Relaxed point defects in LaP7 (P21/c)

Each is one defect in a periodic cell, named by the atoms that it adds and removes. Nearby atoms may have rearranged, and its site needn't be the most stable one. Unless it was free, the lattice is the bulk crystal's, which may come from another functional.

Al in place of one P atom (AlLa8P55, charge +2), loosely relaxed in r2SCAN:
64
Lattice="-6.5839 0 7.9767 -7.5111 0 -7.9753 0 -11.7608 0" pbc="T T T"
P -6.805 -1.204 -6.511
La -8.157 -9.949 -6.286
P -6.562 -7.193 -6.07
P -7.163 -3.307 -5.954
P -8.058 -6.334 -4.677
P -5.552 -9.893 -4.46
P -5.845 -3.681 -4.206
P -9.661 -11.61 -4.01
P -4.842 -0.114 -4.014
P -8.82 -8.175 -3.741
P -9.064 -1.906 -3.667
P -6.632 -5.491 -3.246
P -10.102 -4.679 -2.599
P -3.065 -4.695 -2.575
La -4.42 -7.659 -2.252
La -11.539 -7.512 -2.299
P -10.534 -2.561 -2.153
P -2.765 -10.44 -2.08
P -7.471 -8.458 -2.005
P -3.339 -2.573 -1.994
P -8.066 -4.509 -1.876
Al -9.258 -11.449 -1.732
La -6.266 -1.748 -1.719
P -7.256 -10.517 -1.332
P -4.183 -11.369 -0.675
P -11.429 -11.252 -0.645
P -9.171 -1.847 -0.523
P -8.866 -7.794 -0.42
P -1.784 -7.776 -0.422
P -2.04 -2.256 -0.216
P -8.196 -5.767 -0.079
P -1.114 -5.753 -0.101
P -6.011 -6.021 0.049
P -13.043 -5.988 0.09
P -11.978 -9.359 0.194
P -4.948 -9.562 0.305
P -5.35 -3.988 0.373
P -12.385 -3.948 0.394
P -2.77 -0.434 0.753
P -10.039 -0.318 0.801
P -6.312 -1.176 1.431
La -7.583 -9.982 1.729
P -6.079 -7.225 1.867
P -3.612 -9.159 2.043
P -10.709 -9.131 1.99
P -6.694 -3.278 1.971
P -4.261 -1.306 2.129
La -2.722 -4.197 2.187
P -11.356 -1.378 2.182
La -9.72 -4.153 2.315
P -4.025 -7.046 2.538
P -11.091 -7.038 2.582
P -7.543 -6.305 3.245
P -4.976 -9.828 3.64
P -5.375 -3.65 3.74
P -4.33 -0.098 3.954
P -9.245 -11.61 4.064
P -8.323 -8.096 4.191
P -8.588 -1.884 4.363
P -6.133 -5.454 4.678
P -6.996 -8.45 5.957
P -7.587 -4.545 6.063
La -6.021 -1.768 6.218
P -7.27 -10.565 6.511

Al in place of one P atom (AlLa8P55, charge +1, atomic moments summing to 0.5 μB), loosely relaxed in r2SCAN:
64
Lattice="-6.5839 0 7.9767 -7.5111 0 -7.9753 0 -11.7608 0" pbc="T T T"
P -6.816 -1.208 -6.503
La -8.141 -9.963 -6.276
P -6.562 -7.188 -6.051
P -7.149 -3.321 -5.973
P -8.064 -6.331 -4.663
P -5.549 -9.888 -4.432
P -5.836 -3.709 -4.213
P -9.636 -11.646 -4.021
P -4.843 -0.124 -4.03
P -8.817 -8.183 -3.749
P -9.068 -1.967 -3.722
P -6.636 -5.491 -3.23
P -10.112 -4.698 -2.558
P -3.053 -4.698 -2.567
La -11.516 -7.524 -2.279
La -4.418 -7.663 -2.248
P -10.528 -2.568 -2.174
P -2.772 -10.427 -2.087
P -7.472 -8.459 -2.004
P -3.342 -2.574 -2.004
P -8.075 -4.51 -1.86
Al -9.301 -11.415 -1.749
La -6.289 -1.762 -1.735
P -7.291 -10.519 -1.322
P -4.194 -11.361 -0.687
P -11.43 -11.225 -0.665
P -9.183 -1.831 -0.541
P -8.861 -7.799 -0.411
P -1.771 -7.773 -0.413
P -2.038 -2.242 -0.231
P -8.188 -5.771 -0.069
P -1.1 -5.749 -0.089
P -13.028 -5.989 0.1
P -6.005 -6.02 0.062
P -12.026 -9.343 0.204
P -4.956 -9.559 0.304
P -12.352 -3.956 0.397
P -5.327 -3.991 0.374
P -2.782 -0.429 0.74
P -10.054 -0.311 0.787
P -6.329 -1.166 1.429
La -7.603 -9.976 1.719
P -6.068 -7.223 1.878
P -3.612 -9.161 2.039
P -10.731 -9.13 1.994
P -6.691 -3.273 1.958
P -4.271 -1.312 2.105
La -2.709 -4.16 2.21
P -11.361 -1.389 2.167
La -9.725 -4.138 2.317
P -4.014 -7.046 2.543
P -11.093 -7.035 2.603
P -7.536 -6.298 3.254
P -4.967 -9.843 3.638
P -5.376 -3.642 3.736
P -4.31 -0.113 3.934
P -9.251 -11.608 4.06
P -8.316 -8.087 4.198
P -8.58 -1.877 4.367
P -6.124 -5.445 4.685
P -6.987 -8.452 5.962
P -7.58 -4.541 6.076
La -6.004 -1.751 6.223
P -7.278 -10.566 6.502

Al in place of one P atom (AlLa8P55, charge -2), loosely relaxed in r2SCAN:
64
Lattice="-6.5839 0 7.9767 -7.5111 0 -7.9753 0 -11.7608 0" pbc="T T T"
P -6.878 -0.976 -6.609
La -8.106 -9.936 -6.267
P -6.526 -7.18 -6.094
Al -7.146 -3.275 -5.959
P -7.988 -6.218 -4.741
P -5.523 -9.874 -4.378
P -4.877 -0.155 -4.078
P -5.707 -3.688 -4.031
P -9.713 -11.623 -3.921
P -8.731 -8.047 -3.781
P -9.035 -1.899 -3.637
P -6.519 -5.498 -3.224
P -10.044 -4.711 -2.614
P -3.025 -4.692 -2.564
La -4.389 -7.654 -2.259
La -11.418 -7.649 -2.279
P -9.826 -10.416 -2.099
P -2.793 -10.428 -2.107
P -7.431 -8.467 -1.998
P -10.403 -2.604 -2.036
P -3.369 -2.587 -1.983
P -8.014 -4.563 -1.891
La -6.424 -1.812 -1.736
P -7.752 -10.58 -1.465
P -4.23 -11.369 -0.728
P -11.282 -11.332 -0.724
P -8.822 -7.788 -0.414
P -1.752 -7.753 -0.409
P -9.096 -2.212 -0.256
P -2.032 -2.253 -0.214
P -8.165 -5.76 -0.072
P -12.948 -6.011 0.038
P -1.034 -5.739 -0.044
P -5.997 -6.024 0.091
P -5.002 -9.562 0.233
P -12.033 -9.502 0.21
P -12.202 -4.029 0.304
P -5.317 -4 0.41
P -9.888 -0.425 0.723
P -2.812 -0.435 0.724
P -6.351 -1.186 1.453
La -7.682 -9.995 1.712
P -6.088 -7.229 1.907
P -10.745 -9.179 2.001
P -3.692 -9.202 1.999
P -6.685 -3.29 2.004
P -11.45 -1.315 2.046
P -4.278 -1.356 2.093
La -2.683 -4.194 2.237
La -9.784 -4.089 2.268
P -4.015 -7.081 2.524
P -11.059 -7.066 2.574
P -7.543 -6.286 3.279
P -5.065 -9.898 3.585
P -5.36 -3.651 3.791
P -4.375 -0.155 3.914
P -9.286 -11.634 4.051
P -8.308 -8.099 4.199
P -8.595 -1.884 4.393
P -6.112 -5.459 4.727
P -6.983 -8.468 5.972
P -7.557 -4.532 6.121
La -5.944 -1.81 6.317
P -7.306 -10.577 6.497

Al in place of one P atom (AlLa8P55, charge -1, atomic moments summing to 0.4 μB), loosely relaxed in r2SCAN:
64
Lattice="-6.5839 0 7.9767 -7.5111 0 -7.9753 0 -11.7608 0" pbc="T T T"
P -6.881 -0.931 -6.638
La -8.115 -9.929 -6.282
P -6.511 -7.193 -6.092
Al -6.974 -3.178 -5.958
P -7.949 -6.23 -4.714
P -5.521 -9.869 -4.387
P -4.875 -0.147 -4.083
P -5.679 -3.695 -4.023
P -9.713 -11.632 -3.941
P -8.744 -8.05 -3.786
P -9.018 -1.898 -3.638
P -6.51 -5.503 -3.216
P -10.06 -4.713 -2.61
P -3.023 -4.699 -2.57
La -11.429 -7.662 -2.277
La -4.384 -7.672 -2.268
P -9.822 -10.425 -2.123
P -2.788 -10.437 -2.118
P -7.438 -8.464 -2.006
P -10.397 -2.598 -2.041
P -3.363 -2.592 -1.988
P -8.024 -4.566 -1.898
La -6.419 -1.798 -1.733
P -7.756 -10.58 -1.481
P -4.227 -11.372 -0.736
P -11.281 -11.332 -0.743
P -8.821 -7.791 -0.416
P -1.763 -7.767 -0.423
P -9.099 -2.217 -0.26
P -2.026 -2.249 -0.224
P -8.163 -5.763 -0.078
P -1.049 -5.755 -0.071
P -12.97 -6.028 0.04
P -5.992 -6.028 0.075
P -5.008 -9.572 0.227
P -12.033 -9.508 0.203
P -12.206 -4.044 0.279
P -5.312 -4.003 0.397
P -9.887 -0.422 0.705
P -2.81 -0.433 0.714
P -6.349 -1.193 1.446
La -7.684 -10.003 1.706
P -6.085 -7.233 1.891
P -10.737 -9.189 1.991
P -3.697 -9.209 1.991
P -6.679 -3.3 1.993
P -11.457 -1.285 2.031
P -4.278 -1.356 2.078
La -9.758 -4.106 2.257
La -2.708 -4.142 2.25
P -4.023 -7.092 2.529
P -11.042 -7.072 2.554
P -7.545 -6.297 3.266
P -5.068 -9.907 3.579
P -5.352 -3.674 3.768
P -4.376 -0.165 3.904
P -9.282 -11.641 4.04
P -8.305 -8.111 4.188
P -8.596 -1.894 4.383
P -6.115 -5.477 4.708
P -6.983 -8.476 5.961
P -7.557 -4.541 6.1
La -5.951 -1.801 6.291
P -7.303 -10.586 6.489

Mn in place of one P atom (La8MnP55, charge +2, atomic moments summing to 2.5 μB), loosely relaxed in r2SCAN:
64
Lattice="-6.5839 0 7.9767 -7.5111 0 -7.9753 0 -11.7608 0" pbc="T T T"
P -6.771 -1.189 -6.542
La -8.081 -9.921 -6.368
P -6.552 -7.201 -6.093
P -7.134 -3.292 -5.977
P -8.062 -6.315 -4.729
P -5.525 -9.868 -4.5
P -5.814 -3.707 -4.22
P -4.872 -0.124 -4.065
P -8.611 -11.565 -3.806
P -8.897 -8.14 -3.832
P -8.933 -1.946 -3.621
P -6.638 -5.505 -3.279
Mn -10.437 -10.64 -2.713
P -3.093 -4.685 -2.549
P -10.099 -4.563 -2.549
La -4.422 -7.687 -2.283
La -11.502 -7.358 -2.237
P -7.556 -8.605 -2.146
P -2.802 -10.411 -2.043
P -3.403 -2.568 -1.977
P -10.356 -2.447 -1.975
P -8.055 -4.585 -1.859
P -8.147 -10.735 -1.829
La -6.439 -1.82 -1.708
P -4.231 -11.356 -0.656
P -11.361 -11.359 -0.65
P -8.811 -7.916 -0.441
P -1.807 -7.747 -0.422
P -9.077 -2.2 -0.183
P -2.08 -2.221 -0.209
P -8.148 -5.875 -0.094
P -1.144 -5.725 -0.073
P -11.884 -9.432 0.126
P -13.071 -5.963 0.096
P -5.97 -6.049 0.078
P -5.06 -9.578 0.32
P -12.356 -3.955 0.395
P -5.323 -4.005 0.411
P -9.867 -0.372 0.736
P -2.789 -0.397 0.772
P -6.271 -1.168 1.511
La -7.665 -10.011 1.865
P -6.088 -7.24 1.908
P -3.641 -9.171 1.981
P -10.67 -9.128 1.981
P -6.667 -3.279 2.024
P -11.302 -1.355 2.119
P -4.204 -1.297 2.199
La -9.741 -4.126 2.251
La -2.692 -4.112 2.254
P -11.078 -7.032 2.543
P -4.045 -7.07 2.599
P -7.556 -6.294 3.261
P -4.804 -9.822 3.762
P -5.348 -3.649 3.784
P -4.514 -0.171 4.044
P -9.29 -11.612 4.119
P -8.31 -8.105 4.208
P -8.619 -1.88 4.408
P -6.17 -5.424 4.709
P -6.989 -8.433 5.984
P -7.631 -4.52 6.093
La -6.016 -1.782 6.284
P -7.289 -10.552 6.499

Mn in place of one P atom (La8MnP55, atomic moments summing to 3.7 μB), loosely relaxed in r2SCAN:
64
Lattice="-6.5839 0 7.9767 -7.5111 0 -7.9753 0 -11.7608 0" pbc="T T T"
P -6.917 -0.835 -6.739
La -8.146 -9.876 -6.288
P -6.505 -7.177 -6.086
Mn -6.825 -2.918 -5.74
P -7.939 -6.231 -4.69
P -5.534 -9.829 -4.382
P -4.908 -0.104 -4.056
P -9.693 -11.638 -3.961
P -5.597 -3.776 -3.961
P -8.755 -8.052 -3.774
P -8.974 -1.913 -3.674
P -6.507 -5.563 -3.183
P -10.061 -4.734 -2.608
P -3.017 -4.704 -2.574
La -11.428 -7.661 -2.269
La -4.381 -7.687 -2.255
P -9.807 -10.46 -2.121
P -2.791 -10.438 -2.113
P -10.376 -2.617 -2.07
P -7.443 -8.474 -1.997
P -3.372 -2.602 -1.982
P -8.017 -4.584 -1.891
La -6.408 -1.8 -1.708
P -7.751 -10.595 -1.46
P -11.289 -11.349 -0.75
P -4.229 -11.373 -0.731
P -8.826 -7.803 -0.406
P -1.756 -7.761 -0.417
P -9.119 -2.247 -0.263
P -2.031 -2.256 -0.215
P -8.162 -5.778 -0.07
P -1.073 -5.742 -0.072
P -5.992 -6.045 0.079
P -12.988 -5.95 0.094
P -5.013 -9.578 0.237
P -12.028 -9.517 0.198
P -5.323 -4.013 0.395
P -12.305 -3.934 0.407
P -9.911 -0.464 0.706
P -2.813 -0.432 0.715
P -6.346 -1.198 1.454
La -7.683 -10.011 1.718
P -6.089 -7.245 1.898
P -10.736 -9.189 1.987
P -3.703 -9.212 1.998
P -6.683 -3.306 1.991
P -4.274 -1.366 2.075
P -11.554 -1.22 2.051
La -2.813 -4.161 2.254
La -9.727 -4.143 2.271
P -11.033 -7.071 2.545
P -4.036 -7.101 2.553
P -7.549 -6.306 3.269
P -5.058 -9.922 3.593
P -5.365 -3.689 3.765
P -4.359 -0.181 3.902
P -9.305 -11.638 4.042
P -8.307 -8.117 4.195
P -8.632 -1.899 4.373
P -6.12 -5.491 4.713
P -6.979 -8.472 5.962
P -7.554 -4.54 6.098
La -5.968 -1.794 6.262
P -7.305 -10.583 6.491

Mn in place of one P atom (La8MnP55, charge -2, atomic moments summing to 3.5 μB), loosely relaxed in r2SCAN:
64
Lattice="-6.5839 0 7.9767 -7.5111 0 -7.9753 0 -11.7608 0" pbc="T T T"
P -6.814 -1.171 -6.589
La -8.18 -10.006 -6.259
P -6.601 -7.221 -6.016
P -7.138 -3.28 -6.001
P -8.114 -6.348 -4.645
P -5.548 -9.862 -4.385
P -5.838 -3.716 -4.224
P -4.87 -0.138 -4.145
P -9.549 -11.679 -3.998
P -9.164 -8.128 -4.009
P -9.017 -1.984 -3.663
P -6.619 -5.516 -3.234
P -3.055 -4.698 -2.569
Mn -9.169 -9.949 -2.459
P -10.13 -4.693 -2.502
La -4.436 -7.701 -2.238
La -11.559 -7.573 -2.198
P -2.818 -10.441 -2.098
P -3.364 -2.577 -2.017
P -10.389 -2.55 -2.024
P -8.07 -4.595 -1.848
P -7.322 -8.765 -1.679
La -6.417 -1.827 -1.721
P -7.5 -10.844 -1.165
P -11.048 -10.945 -1.005
P -4.249 -11.368 -0.695
P -1.814 -7.771 -0.393
P -8.852 -7.883 -0.332
P -2.033 -2.221 -0.267
P -9.113 -2.149 -0.248
P -8.177 -5.834 -0.056
P -1.136 -5.744 -0.071
P -5.999 -6.065 0.103
P -13.069 -6.013 0.139
P -4.98 -9.567 0.327
P -12.095 -9.503 0.256
P -12.36 -3.991 0.395
P -5.312 -4.034 0.418
P -9.874 -0.253 0.553
P -2.801 -0.422 0.715
P -6.303 -1.206 1.492
La -7.667 -10.026 1.73
P -6.098 -7.276 1.897
P -11.305 -1.245 1.941
P -10.767 -9.123 2.005
P -6.662 -3.306 2.012
P -3.631 -9.197 2.056
P -4.23 -1.342 2.117
La -9.745 -4.073 2.235
La -2.684 -4.11 2.28
P -4.035 -7.101 2.641
P -11.13 -7.022 2.63
P -7.542 -6.305 3.259
P -4.955 -9.909 3.663
P -5.355 -3.664 3.793
P -9.282 -11.617 4.046
P -4.217 -0.157 3.955
P -8.339 -8.088 4.212
P -8.581 -1.869 4.374
P -6.124 -5.473 4.713
P -7.029 -8.463 5.99
P -7.587 -4.54 6.083
La -5.915 -1.7 6.228
P -7.324 -10.578 6.501

Mn in place of one P atom (La8MnP55, charge -1, atomic moments summing to 4.2 μB), loosely relaxed in r2SCAN:
64
Lattice="-6.5839 0 7.9767 -7.5111 0 -7.9753 0 -11.7608 0" pbc="T T T"
P -6.959 -0.813 -6.692
La -8.13 -9.883 -6.279
P -6.515 -7.184 -6.078
Mn -6.676 -3.034 -5.948
P -7.922 -6.213 -4.685
P -5.535 -9.845 -4.369
P -4.909 -0.127 -4.06
P -9.717 -11.642 -3.937
P -5.611 -3.726 -3.941
P -8.755 -8.031 -3.775
P -9.018 -1.911 -3.631
P -6.481 -5.52 -3.176
P -10.056 -4.721 -2.616
P -3.02 -4.702 -2.561
La -11.433 -7.66 -2.264
La -4.389 -7.677 -2.261
P -9.831 -10.438 -2.117
P -2.8 -10.441 -2.116
P -7.449 -8.462 -1.998
P -10.404 -2.613 -2.03
P -3.372 -2.602 -1.969
P -8.018 -4.569 -1.895
La -6.423 -1.812 -1.722
P -7.77 -10.583 -1.463
P -4.237 -11.376 -0.731
P -11.301 -11.334 -0.739
P -8.824 -7.791 -0.403
P -1.775 -7.756 -0.425
P -2.029 -2.251 -0.202
P -9.121 -2.225 -0.24
P -8.162 -5.764 -0.073
P -1.05 -5.751 -0.063
P -12.971 -6.037 0.045
P -5.991 -6.036 0.082
P -5.018 -9.578 0.236
P -12.035 -9.498 0.201
P -12.15 -4.077 0.216
P -5.312 -4.009 0.407
P -9.923 -0.441 0.721
P -2.817 -0.429 0.721
P -6.355 -1.199 1.456
La -7.699 -10.01 1.714
P -6.094 -7.236 1.899
P -10.749 -9.19 1.998
P -3.709 -9.209 2
P -6.682 -3.307 1.999
P -11.573 -1.216 2.03
P -4.283 -1.354 2.087
La -9.744 -4.156 2.262
La -2.768 -4.119 2.28
P -4.036 -7.094 2.546
P -11.042 -7.074 2.56
P -7.553 -6.299 3.271
P -5.077 -9.912 3.589
P -5.357 -3.689 3.772
P -4.382 -0.17 3.915
P -9.309 -11.651 4.043
P -8.314 -8.113 4.19
P -8.624 -1.906 4.387
P -6.121 -5.487 4.72
P -6.993 -8.475 5.963
P -7.549 -4.538 6.113
La -5.954 -1.816 6.325
P -7.316 -10.583 6.492

Mn in place of one P atom (La8MnP55, charge +1, atomic moments summing to 3 μB), loosely relaxed in r2SCAN:
64
Lattice="-6.5839 0 7.9767 -7.5111 0 -7.9753 0 -11.7608 0" pbc="T T T"
P -6.823 -1.193 -6.482
La -8.119 -9.964 -6.329
P -6.553 -7.205 -6.072
P -7.154 -3.307 -5.967
P -8.065 -6.35 -4.685
P -5.55 -9.887 -4.416
P -5.828 -3.713 -4.213
P -9.642 -11.507 -4.02
P -4.846 -0.13 -4.03
P -8.843 -8.194 -3.778
P -8.994 -1.771 -3.602
P -6.634 -5.507 -3.257
P -10.089 -4.657 -2.585
P -3.047 -4.7 -2.571
La -4.412 -7.68 -2.266
La -11.503 -7.542 -2.262
P -2.768 -10.424 -2.093
P -10.493 -2.552 -2.069
P -7.531 -8.505 -2.015
P -3.326 -2.578 -2.012
P -8.057 -4.531 -1.873
Mn -9.267 -0.119 -1.802
La -6.298 -1.783 -1.696
P -7.511 -10.568 -1.342
P -4.199 -11.36 -0.707
P -11.276 -11.257 -0.711
P -8.877 -7.795 -0.407
P -1.778 -7.77 -0.42
P -9.145 -2.071 -0.315
P -2.035 -2.24 -0.229
P -8.172 -5.777 -0.079
P -1.111 -5.747 -0.088
P -13.038 -5.99 0.094
P -5.993 -6.029 0.056
P -11.991 -9.421 0.171
P -4.997 -9.566 0.257
P -12.362 -3.96 0.407
P -5.3 -4.005 0.388
P -2.784 -0.419 0.727
P -9.982 -0.36 0.805
P -6.313 -1.171 1.475
La -7.656 -9.979 1.73
P -6.073 -7.22 1.877
P -10.736 -9.162 1.999
P -3.655 -9.168 1.993
P -6.658 -3.284 1.982
P -4.246 -1.301 2.119
La -2.704 -4.154 2.237
P -11.366 -1.393 2.169
La -9.728 -4.136 2.293
P -4.013 -7.049 2.519
P -11.088 -7.057 2.579
P -7.534 -6.293 3.258
P -5.019 -9.825 3.604
P -5.345 -3.652 3.76
P -4.306 -0.069 3.933
P -9.253 -11.613 4.063
P -8.317 -8.084 4.202
P -8.561 -1.874 4.367
P -6.118 -5.453 4.695
P -6.985 -8.447 5.965
P -7.579 -4.539 6.076
La -5.979 -1.74 6.254
P -7.275 -10.563 6.494

Mn in place of one P atom (La8MnP55, charge +3, atomic moments summing to 2.9 μB), loosely relaxed in r2SCAN:
64
Lattice="-6.5839 0 7.9767 -7.5111 0 -7.9753 0 -11.7608 0" pbc="T T T"
P -6.812 -1.174 -6.513
La -8.168 -9.952 -6.315
P -6.551 -7.209 -6.113
P -7.173 -3.281 -5.949
P -8.048 -6.327 -4.732
P -5.568 -9.904 -4.462
P -5.829 -3.684 -4.213
P -4.864 -0.138 -4.012
P -9.643 -11.432 -3.916
P -8.87 -8.14 -3.814
P -8.933 -1.65 -3.428
P -6.628 -5.492 -3.282
P -3.055 -4.708 -2.578
P -10.093 -4.629 -2.643
La -4.413 -7.654 -2.292
La -11.535 -7.521 -2.316
P -2.775 -10.436 -2.07
P -7.523 -8.4 -2.087
P -10.493 -2.54 -2.06
P -3.315 -2.591 -2.001
P -8.068 -4.544 -1.9
Mn -9.161 0.001 -1.68
La -6.259 -1.835 -1.646
P -7.402 -10.472 -1.44
P -4.188 -11.401 -0.69
P -11.306 -11.286 -0.65
P -8.858 -7.829 -0.428
P -1.793 -7.776 -0.432
P -9.138 -2.068 -0.321
P -2.033 -2.262 -0.211
P -8.197 -5.781 -0.099
P -1.114 -5.755 -0.108
P -6.022 -6.042 0.033
P -13.041 -5.981 0.067
P -5.023 -9.577 0.198
P -11.881 -9.4 0.154
P -5.319 -4.03 0.393
P -12.394 -3.94 0.407
P -9.954 -0.378 0.832
P -2.763 -0.431 0.758
P -6.265 -1.184 1.521
La -7.648 -10.037 1.817
P -6.119 -7.247 1.846
P -10.699 -9.156 2.021
P -3.721 -9.194 1.976
P -6.663 -3.294 1.992
La -2.724 -4.218 2.178
P -11.373 -1.39 2.185
P -4.194 -1.317 2.177
La -9.734 -4.143 2.288
P -11.087 -7.051 2.55
P -4.061 -7.077 2.494
P -7.564 -6.317 3.234
P -5.035 -9.845 3.616
P -5.345 -3.687 3.749
P -4.295 -0.076 3.987
P -9.265 -11.631 4.09
P -8.332 -8.113 4.195
P -8.57 -1.892 4.366
P -6.144 -5.481 4.667
P -6.993 -8.454 5.959
P -7.584 -4.556 6.056
La -6.003 -1.782 6.234
P -7.271 -10.568 6.517
